Relaxed structures: Fm-3m CdF2(110) on I-42d CuBSe2(103)

5 cells of CdF2(110) on 2 of CuBSe2(103), with [001] along [010]; the film is strained by −1.9% and −2.6% in the plane and +2.9% along its normal. The learned potential PET-MAD placed the film on the substrate, for up to three pairs of terminations. DFT then relaxed up to 6 Å on each side of the interface, with the rest of the substrate held and the rest of the film rigid, and the same atoms of each slab alone.

The interface (28 B, 50 Cd, 28 Cu, 100 F and 56 Se atoms), relaxed in r2SCAN+rVV10:
262
Lattice="5.2733 0 0 0 18.5273 0 0 0 51.84" pbc="T T F"
Se 1.361 3.364 6.526
Se 3.998 12.628 6.526
Se 1.065 0.191 7.378
Se 3.702 9.455 7.378
B 0.46 2.104 7.593
B 3.097 11.367 7.593
Se 3.973 6.279 8.295
Se 1.336 15.543 8.295
Cu 2.536 4.309 8.368
B 2.908 7.959 8.441
Cu 5.173 13.572 8.368
B 0.271 17.222 8.441
Se 4.23 2.551 8.879
Se 1.593 11.815 8.879
Cu 2.598 0.84 9.159
Cu 5.235 10.104 9.159
Se 1.232 8.115 9.442
Se 3.869 17.379 9.442
B 0 6.442 9.916
B 2.637 15.705 9.916
Se 1.117 4.752 10.237
Se 3.754 14.016 10.237
B 5.255 3.026 10.605
B 2.618 12.29 10.605
Se 1.312 1.481 11.055
Se 3.949 10.745 11.055
Cu 2.647 8.761 11.245
Cu 0.011 18.025 11.245
Se 4.199 6.999 11.624
Se 1.562 16.262 11.624
Cu 2.628 5.269 11.972
Cu 5.265 14.532 11.972
Se 3.955 3.317 12.174
Se 1.318 12.58 12.174
B 2.637 1.771 12.644
B 0 11.035 12.644
Se 3.712 0.018 12.987
Se 1.075 9.282 12.987
B 0 7.529 13.33
B 2.637 16.792 13.33
Se 1.318 5.983 13.8
Se 3.955 15.247 13.8
Cu 0 4.022 14.016
Cu 2.637 13.286 14.016
Se 1.562 2.269 14.36
Se 4.198 11.533 14.36
Cu 0 0.516 14.703
Cu 2.637 9.78 14.703
Se 3.955 7.819 14.919
Se 1.318 17.083 14.919
B 2.637 6.274 15.389
B 0 15.537 15.389
Se 3.712 4.521 15.732
Se 1.075 13.784 15.732
B 2.637 2.768 16.075
B 0 12.031 16.075
Se 3.955 1.222 16.545
Se 1.318 10.486 16.545
Cu 0 8.525 16.761
Cu 2.637 17.789 16.761
Se 1.562 6.772 17.104
Se 4.198 16.036 17.104
Cu 0 5.019 17.447
Cu 2.637 14.283 17.447
Se 1.318 3.058 17.664
Se 3.955 12.322 17.664
B 0 1.513 18.133
B 2.637 10.777 18.133
Se 3.712 9.024 18.477
Se 1.075 18.287 18.477
B 2.637 7.27 18.82
B 0 16.534 18.82
Se 3.955 5.725 19.289
Se 1.318 14.989 19.289
Cu 2.637 3.764 19.506
Cu 0 13.028 19.506
Se 4.198 2.011 19.849
Se 1.562 11.275 19.849
Cu 2.673 0.232 20.155
Cu 0.009 9.526 20.179
Se 1.312 7.559 20.422
Se 3.969 16.805 20.434
B 5.257 6.004 20.855
B 2.63 15.252 20.876
Se 1.095 4.272 21.242
Se 3.726 13.517 21.25
B 0.006 2.517 21.559
B 2.62 11.778 21.61
Se 1.317 0.937 21.957
Se 3.952 10.203 22.014
Cu 2.601 8.274 22.305
Cu 0.031 17.491 22.294
Se 4.194 6.512 22.582
Se 1.628 15.755 22.644
Cu 2.529 4.745 23.119
Cu 5.153 14.002 23.116
Se 3.962 2.798 23.155
Se 1.303 12.063 23.234
B 2.577 1.223 23.541
B 5.222 10.496 23.634
B 0.391 6.949 23.868
B 3.124 16.169 23.955
Se 3.788 18.051 24.031
Se 1.128 8.768 24.099
Cu 0.478 3.454 24.68
Se 1.275 5.655 25.002
Cu 2.757 12.77 24.997
Se 3.961 14.807 25.032
Se 4.218 10.915 25.336
Se 1.879 1.691 25.375
Cu 4.942 0.984 25.526
Cu 2.771 9.133 25.813
F 1.667 12.839 26.85
F 3.974 8.304 27.315
F 4.367 1.467 27.453
F 1.445 8.918 27.511
Cd 0.49 10.972 27.478
F 1.801 16.344 27.547
F 4.378 5.091 27.628
Cd 0.446 14.583 27.594
Cd 0.406 6.909 27.677
F 4.448 16.413 27.701
Cd 0.448 3.337 27.801
F 1.734 5.116 27.803
F 4.41 12.79 27.767
Cd 0.53 18.138 27.802
F 1.623 1.495 28.084
F 1.859 10.891 29.292
Cd 3.083 8.89 29.41
F 4.529 10.619 29.431
F 1.806 14.349 29.454
Cd 3.12 16.281 29.53
F 4.446 3.284 29.643
Cd 3.12 5.204 29.581
F 1.769 7.1 29.553
F 4.446 7.062 29.63
Cd 3.217 12.621 29.599
F 4.46 18.22 29.643
Cd 3.115 1.479 29.692
F 4.498 14.521 29.673
F 1.811 18.056 29.707
F 1.807 3.384 29.765
F 1.84 8.968 31.427
F 4.415 5.197 31.534
Cd 0.481 7.076 31.535
F 4.41 8.92 31.527
Cd 0.486 10.726 31.5
F 1.84 12.56 31.497
F 4.451 12.553 31.515
Cd 0.504 14.444 31.541
F 1.84 16.224 31.528
F 1.799 1.459 31.588
F 4.425 1.487 31.594
Cd 0.486 3.357 31.585
F 1.815 5.263 31.567
F 4.425 16.314 31.56
Cd 0.483 18.133 31.578
Cd 3.123 1.483 33.486
F 1.788 3.337 33.486
F 4.457 3.337 33.484
Cd 3.123 5.189 33.486
F 1.788 7.042 33.486
F 4.457 7.043 33.484
Cd 3.123 8.894 33.486
F 1.788 10.748 33.486
F 4.457 10.748 33.484
Cd 3.123 12.6 33.486
F 1.788 14.453 33.486
F 4.457 14.453 33.484
Cd 3.123 16.305 33.486
F 1.788 18.159 33.486
F 4.457 18.159 33.484
F 1.82 1.484 35.44
F 4.425 1.484 35.441
Cd 0.486 3.336 35.441
F 1.82 5.19 35.44
F 4.425 5.189 35.441
Cd 0.486 7.041 35.441
F 1.82 8.895 35.44
F 4.425 8.895 35.441
Cd 0.486 10.747 35.441
F 1.82 12.601 35.44
F 4.425 12.6 35.441
Cd 0.486 14.452 35.441
F 1.82 16.306 35.44
F 4.425 16.306 35.441
Cd 0.486 18.158 35.441
Cd 3.123 1.483 37.397
F 1.788 3.337 37.397
F 4.457 3.337 37.396
Cd 3.123 5.189 37.397
F 1.788 7.042 37.397
F 4.457 7.043 37.396
Cd 3.123 8.894 37.397
F 1.788 10.748 37.397
F 4.457 10.748 37.396
Cd 3.123 12.6 37.397
F 1.788 14.453 37.397
F 4.457 14.453 37.396
Cd 3.123 16.305 37.397
F 1.788 18.159 37.397
F 4.457 18.159 37.396
F 1.82 1.484 39.351
F 4.425 1.484 39.353
Cd 0.486 3.336 39.353
F 1.82 5.19 39.351
F 4.425 5.189 39.353
Cd 0.486 7.041 39.353
F 1.82 8.895 39.351
F 4.425 8.895 39.353
Cd 0.486 10.747 39.353
F 1.82 12.601 39.351
F 4.425 12.6 39.353
Cd 0.486 14.452 39.353
F 1.82 16.306 39.351
F 4.425 16.306 39.353
Cd 0.486 18.158 39.353
Cd 3.122 1.484 41.275
F 1.784 3.337 41.309
F 4.46 3.337 41.306
Cd 3.122 5.189 41.275
F 1.784 7.042 41.309
F 4.46 7.042 41.306
Cd 3.122 8.895 41.275
F 1.784 10.748 41.309
F 4.46 10.748 41.306
Cd 3.122 12.6 41.275
F 1.784 14.453 41.309
F 4.46 14.453 41.306
Cd 3.122 16.306 41.275
F 1.784 18.159 41.309
F 4.46 18.158 41.306
F 1.804 1.488 43.209
F 4.438 1.487 43.216
F 1.804 5.193 43.209
F 4.438 5.193 43.216
F 1.804 8.899 43.209
F 4.438 8.898 43.216
F 1.804 12.604 43.209
F 4.438 12.604 43.216
F 1.804 16.31 43.209
F 4.438 16.309 43.216
Cd 0.485 3.34 43.339
Cd 0.485 7.045 43.339
Cd 0.485 10.751 43.339
Cd 0.485 14.456 43.339
Cd 0.485 18.161 43.339
Cd 3.118 1.485 45.059
Cd 3.118 5.19 45.059
Cd 3.118 8.896 45.059
Cd 3.118 12.601 45.059
Cd 3.118 16.307 45.059
F 4.397 3.335 45.242
F 4.397 7.041 45.242
F 4.397 10.746 45.242
F 4.397 14.452 45.242
F 4.397 18.157 45.242
F 1.839 3.337 45.251
F 1.839 7.043 45.251
F 1.839 10.748 45.251
F 1.839 14.454 45.251
F 1.839 18.159 45.251

The strained slab of Fm-3m CdF2(110) alone (50 Cd and 100 F atoms), relaxed in r2SCAN+rVV10:
150
Lattice="5.2733 0 0 0 18.5273 0 0 0 30.72" pbc="T T F"
F 1.73 1.472 6.545
F 4.446 1.473 6.545
F 1.73 5.178 6.543
F 4.446 5.178 6.543
F 1.729 8.883 6.544
F 4.447 8.883 6.544
F 1.729 12.589 6.543
F 4.446 12.589 6.543
F 1.73 16.294 6.544
F 4.446 16.295 6.544
Cd 0.451 3.325 6.726
Cd 0.451 7.03 6.727
Cd 0.451 10.736 6.726
Cd 0.451 14.442 6.726
Cd 0.451 18.147 6.726
Cd 3.087 1.473 8.456
Cd 3.087 5.178 8.455
Cd 3.087 8.883 8.456
Cd 3.087 12.589 8.454
Cd 3.087 16.295 8.455
F 1.767 3.326 8.563
F 4.408 3.326 8.563
F 1.768 7.03 8.563
F 4.408 7.03 8.562
F 1.767 10.736 8.563
F 4.408 10.737 8.562
F 1.767 14.442 8.563
F 4.408 14.442 8.562
F 1.768 18.148 8.564
F 4.408 18.148 8.563
F 1.79 1.471 10.469
F 4.384 1.471 10.468
Cd 0.451 3.324 10.505
F 1.791 5.177 10.468
F 4.384 5.177 10.467
Cd 0.451 7.03 10.505
F 1.79 8.882 10.47
F 4.385 8.882 10.469
Cd 0.451 10.735 10.505
F 1.79 12.588 10.469
F 4.384 12.588 10.467
Cd 0.451 14.441 10.505
F 1.79 16.294 10.469
F 4.384 16.294 10.468
Cd 0.451 18.146 10.505
Cd 3.087 1.471 12.425
F 1.752 3.325 12.425
F 4.421 3.325 12.424
Cd 3.087 5.177 12.425
F 1.752 7.03 12.425
F 4.421 7.03 12.424
Cd 3.087 8.882 12.425
F 1.752 10.736 12.425
F 4.421 10.736 12.424
Cd 3.087 12.588 12.425
F 1.752 14.441 12.425
F 4.421 14.441 12.424
Cd 3.087 16.293 12.425
F 1.752 18.147 12.425
F 4.421 18.147 12.424
F 1.785 1.472 14.38
F 4.389 1.472 14.381
Cd 0.451 3.324 14.381
F 1.785 5.178 14.38
F 4.389 5.177 14.381
Cd 0.451 7.029 14.381
F 1.785 8.883 14.38
F 4.389 8.883 14.381
Cd 0.451 10.735 14.381
F 1.785 12.589 14.38
F 4.389 12.588 14.381
Cd 0.451 14.44 14.381
F 1.785 16.294 14.38
F 4.389 16.294 14.381
Cd 0.451 18.146 14.381
Cd 3.087 1.471 16.337
F 1.752 3.325 16.337
F 4.421 3.325 16.335
Cd 3.087 5.177 16.337
F 1.752 7.03 16.337
F 4.421 7.03 16.335
Cd 3.087 8.882 16.337
F 1.752 10.736 16.337
F 4.421 10.736 16.335
Cd 3.087 12.588 16.337
F 1.752 14.441 16.337
F 4.421 14.441 16.335
Cd 3.087 16.293 16.337
F 1.752 18.147 16.337
F 4.421 18.147 16.335
F 1.785 1.472 18.291
F 4.389 1.472 18.292
Cd 0.451 3.324 18.292
F 1.785 5.178 18.291
F 4.389 5.177 18.292
Cd 0.451 7.029 18.292
F 1.785 8.883 18.291
F 4.389 8.883 18.292
Cd 0.451 10.735 18.292
F 1.785 12.589 18.291
F 4.389 12.588 18.292
Cd 0.451 14.44 18.292
F 1.785 16.294 18.291
F 4.389 16.294 18.292
Cd 0.451 18.146 18.292
Cd 3.087 1.472 20.215
F 1.749 3.325 20.249
F 4.425 3.324 20.246
Cd 3.087 5.177 20.215
F 1.749 7.03 20.249
F 4.425 7.03 20.246
Cd 3.087 8.883 20.215
F 1.749 10.735 20.249
F 4.425 10.735 20.246
Cd 3.087 12.588 20.215
F 1.749 14.441 20.249
F 4.425 14.441 20.246
Cd 3.087 16.294 20.215
F 1.749 18.146 20.249
F 4.425 18.146 20.246
F 1.769 1.476 22.149
F 1.769 5.181 22.149
F 1.769 8.887 22.149
F 1.769 12.592 22.149
F 1.769 16.298 22.149
F 4.403 1.475 22.156
F 4.403 5.181 22.156
F 4.403 8.886 22.156
F 4.403 12.592 22.156
F 4.403 16.297 22.156
Cd 0.45 3.327 22.279
Cd 0.45 7.033 22.279
Cd 0.45 10.738 22.279
Cd 0.45 14.444 22.279
Cd 0.45 18.149 22.279
Cd 3.083 1.473 23.999
Cd 3.083 5.178 23.999
Cd 3.083 8.883 23.999
Cd 3.083 12.589 23.999
Cd 3.083 16.294 23.999
F 1.804 3.325 24.191
F 4.362 3.323 24.182
F 1.804 7.03 24.191
F 4.362 7.029 24.182
F 1.804 10.736 24.191
F 4.362 10.734 24.182
F 1.804 14.441 24.191
F 4.362 14.44 24.182
F 1.804 18.147 24.191
F 4.362 18.145 24.182

The interface (28 B, 50 Cd, 28 Cu, 100 F and 56 Se atoms), relaxed in r2SCAN+rVV10:
262
Lattice="5.2733 0 0 0 18.5273 0 0 0 51.84" pbc="T T F"
Se 4.513 2.544 6.575
Se 1.876 11.807 6.575
Cu 2.8 3.948 6.913
Cu 0.163 13.212 6.913
Se 1.275 7.929 6.99
Se 3.912 17.192 6.99
Cu 3.148 0.839 7.454
Cu 0.512 10.102 7.454
Se 1.081 4.805 8.108
B 0.388 6.676 8.128
Se 3.717 14.069 8.108
B 3.025 15.939 8.128
B 5.24 2.973 8.419
B 2.603 12.237 8.419
Se 1.332 1.429 8.884
Cu 2.465 8.768 8.926
Se 3.969 10.693 8.884
Cu 5.102 18.032 8.926
Se 4.206 7.053 9.467
Se 1.569 16.317 9.467
Cu 2.695 5.251 9.81
Cu 0.058 14.515 9.81
Se 3.973 3.275 10.052
Se 1.336 12.539 10.052
B 2.626 1.732 10.496
B 5.262 10.996 10.496
Se 3.733 -0.001 10.837
Se 1.096 9.263 10.837
B 5.269 7.535 11.204
B 2.632 16.799 11.204
Se 1.325 5.976 11.644
Se 3.962 15.24 11.644
Cu 0 4.022 11.869
Cu 2.637 13.286 11.869
Se 1.562 2.269 12.212
Se 4.198 11.533 12.212
Cu 0 0.516 12.555
Cu 2.637 9.78 12.555
Se 3.955 7.819 12.772
Se 1.318 17.083 12.772
B 2.637 6.274 13.241
B 0 15.537 13.241
Se 3.712 4.521 13.585
Se 1.075 13.784 13.585
B 2.637 2.768 13.928
B 0 12.031 13.928
Se 3.955 1.222 14.397
Se 1.318 10.486 14.397
Cu 0 8.525 14.614
Cu 2.637 17.789 14.614
Se 1.562 6.772 14.957
Se 4.198 16.036 14.957
Cu 0 5.019 15.3
Cu 2.637 14.283 15.3
Se 1.318 3.058 15.516
Se 3.955 12.322 15.516
B 0 1.513 15.986
B 2.637 10.777 15.986
Se 3.712 9.024 16.329
Se 1.075 18.287 16.329
B 2.637 7.27 16.672
B 0 16.534 16.672
Se 3.955 5.725 17.142
Se 1.318 14.989 17.142
Cu 2.637 3.764 17.358
Cu 0 13.028 17.358
Se 4.198 2.011 17.701
Se 1.562 11.275 17.701
Cu 2.637 0.258 18.045
Cu 0 9.522 18.045
Se 1.318 7.561 18.261
Se 3.955 16.825 18.261
B 0 6.016 18.731
B 2.637 15.279 18.731
Se 1.075 4.263 19.074
Se 3.712 13.526 19.074
B 0 2.509 19.417
B 2.637 11.773 19.417
Se 1.303 0.954 19.84
Se 3.942 10.209 19.855
Cu 2.62 8.259 20.11
Cu 0.009 17.527 20.078
Se 1.54 15.771 20.433
Se 4.198 6.523 20.455
Cu 2.626 4.764 20.85
Cu 5.253 14.017 20.851
Se 3.938 2.776 21.006
Se 1.31 12.04 21.015
B 2.595 1.225 21.42
B 5.238 10.502 21.437
Se 1.103 8.776 21.842
Se 3.711 18.02 21.759
B 2.618 16.327 22.12
B 0.005 7.076 22.155
Se 1.229 5.394 22.647
Se 3.828 14.654 22.626
Cu 5.181 3.426 22.95
Se 1.57 1.713 23.138
Cu 2.405 12.681 23.063
Se 4.259 11.048 23.157
Cu 5.263 18.384 23.515
B 2.914 5.522 23.639
Cu 2.673 9.167 23.65
B 0.238 14.856 23.611
Se 4.011 7.196 23.815
Se 1.368 16.5 23.775
B 0.564 11.576 24.339
B 3.115 2.111 24.386
Se 3.678 4.026 24.742
Se 0.961 13.473 24.828
Se 4.097 0.804 25.323
Se 1.449 10.256 25.368
F 1.464 1.888 27.543
F 4.04 13.003 27.487
F 1.469 16.665 27.539
F 1.478 5.562 27.566
F 4.066 5.571 27.619
F 4.033 9.228 27.557
F 1.46 13.021 27.646
F 4.053 16.648 27.562
Cd 2.748 0.011 27.727
Cd 2.758 11.113 27.701
Cd 2.737 3.74 27.843
F 1.462 9.11 27.815
Cd 2.765 14.839 27.782
F 4.012 1.958 27.878
Cd 2.787 7.375 27.853
Cd 0.119 12.973 29.515
Cd 0.125 16.675 29.496
F 1.452 0.001 29.58
Cd 0.136 1.852 29.589
Cd 0.127 5.563 29.566
Cd 0.108 9.267 29.576
F 1.453 11.134 29.59
F 4.062 11.134 29.555
F 1.45 14.848 29.629
F 4.08 14.81 29.611
F 4.063 18.482 29.605
F 1.429 3.708 29.651
F 4.063 3.778 29.705
F 1.461 7.344 29.706
F 4.093 7.42 29.668
F 1.433 1.837 31.543
F 4.104 1.835 31.54
F 1.416 9.279 31.541
F 4.088 9.291 31.539
F 1.414 12.976 31.532
F 4.097 12.963 31.526
F 1.419 16.684 31.53
F 4.105 16.659 31.537
Cd 2.767 3.707 31.598
F 1.423 5.533 31.576
F 4.098 5.583 31.579
Cd 2.756 7.412 31.601
Cd 2.752 11.131 31.554
Cd 2.758 14.825 31.573
Cd 2.768 18.51 31.561
F 1.457 0.001 33.498
F 4.062 0.001 33.5
Cd 0.123 1.853 33.5
F 1.457 3.706 33.498
F 4.062 3.706 33.5
Cd 0.123 5.558 33.5
F 1.457 7.412 33.498
F 4.062 7.412 33.5
Cd 0.123 9.264 33.5
F 1.457 11.117 33.498
F 4.062 11.117 33.5
Cd 0.123 12.969 33.5
F 1.457 14.823 33.498
F 4.062 14.823 33.5
Cd 0.123 16.674 33.5
Cd 2.76 0 35.456
F 1.425 1.853 35.455
F 4.094 1.854 35.454
Cd 2.76 3.705 35.456
F 1.425 5.559 35.455
F 4.094 5.559 35.454
Cd 2.76 7.411 35.456
F 1.425 9.264 35.455
F 4.094 9.265 35.454
Cd 2.76 11.116 35.456
F 1.425 12.97 35.455
F 4.094 12.97 35.454
Cd 2.76 14.822 35.456
F 1.425 16.675 35.455
F 4.094 16.675 35.454
F 1.457 0.001 37.41
F 4.062 0.001 37.411
Cd 0.123 1.853 37.411
F 1.457 3.706 37.41
F 4.062 3.706 37.411
Cd 0.123 5.558 37.411
F 1.457 7.412 37.41
F 4.062 7.412 37.411
Cd 0.123 9.264 37.411
F 1.457 11.117 37.41
F 4.062 11.117 37.411
Cd 0.123 12.969 37.411
F 1.457 14.823 37.41
F 4.062 14.823 37.411
Cd 0.123 16.674 37.411
Cd 2.76 0 39.367
F 1.425 1.853 39.367
F 4.094 1.854 39.365
Cd 2.76 3.705 39.367
F 1.425 5.559 39.367
F 4.094 5.559 39.365
Cd 2.76 7.411 39.367
F 1.425 9.264 39.367
F 4.094 9.265 39.365
Cd 2.76 11.116 39.367
F 1.425 12.97 39.367
F 4.094 12.97 39.365
Cd 2.76 14.822 39.367
F 1.425 16.675 39.367
F 4.094 16.675 39.365
F 1.46 0 41.32
F 4.058 0.001 41.323
Cd 0.123 1.853 41.289
F 1.46 3.706 41.32
F 4.058 3.706 41.323
Cd 0.123 5.559 41.289
F 1.46 7.411 41.32
F 4.058 7.412 41.323
Cd 0.123 9.264 41.289
F 1.46 11.117 41.32
F 4.058 11.117 41.323
Cd 0.123 12.97 41.289
F 1.46 14.822 41.32
F 4.058 14.822 41.323
Cd 0.123 16.675 41.289
F 1.438 1.857 43.23
F 4.078 1.857 43.224
F 1.438 5.562 43.23
F 4.078 5.563 43.224
F 1.438 9.268 43.23
F 4.078 9.268 43.224
F 1.438 12.973 43.23
F 4.078 12.974 43.224
F 1.438 16.679 43.23
F 4.078 16.679 43.224
Cd 2.759 0.004 43.353
Cd 2.759 3.709 43.353
Cd 2.759 7.414 43.353
Cd 2.759 11.12 43.353
Cd 2.759 14.825 43.353
Cd 0.118 1.854 45.073
Cd 0.118 5.559 45.073
Cd 0.118 9.265 45.073
Cd 0.118 12.97 45.073
Cd 0.118 16.676 45.073
F 1.398 -0.001 45.257
F 4.113 0.001 45.266
F 1.398 3.705 45.257
F 4.113 3.707 45.266
F 1.398 7.41 45.257
F 4.113 7.412 45.266
F 1.398 11.116 45.257
F 4.113 11.117 45.266
F 1.398 14.821 45.257
F 4.113 14.823 45.266
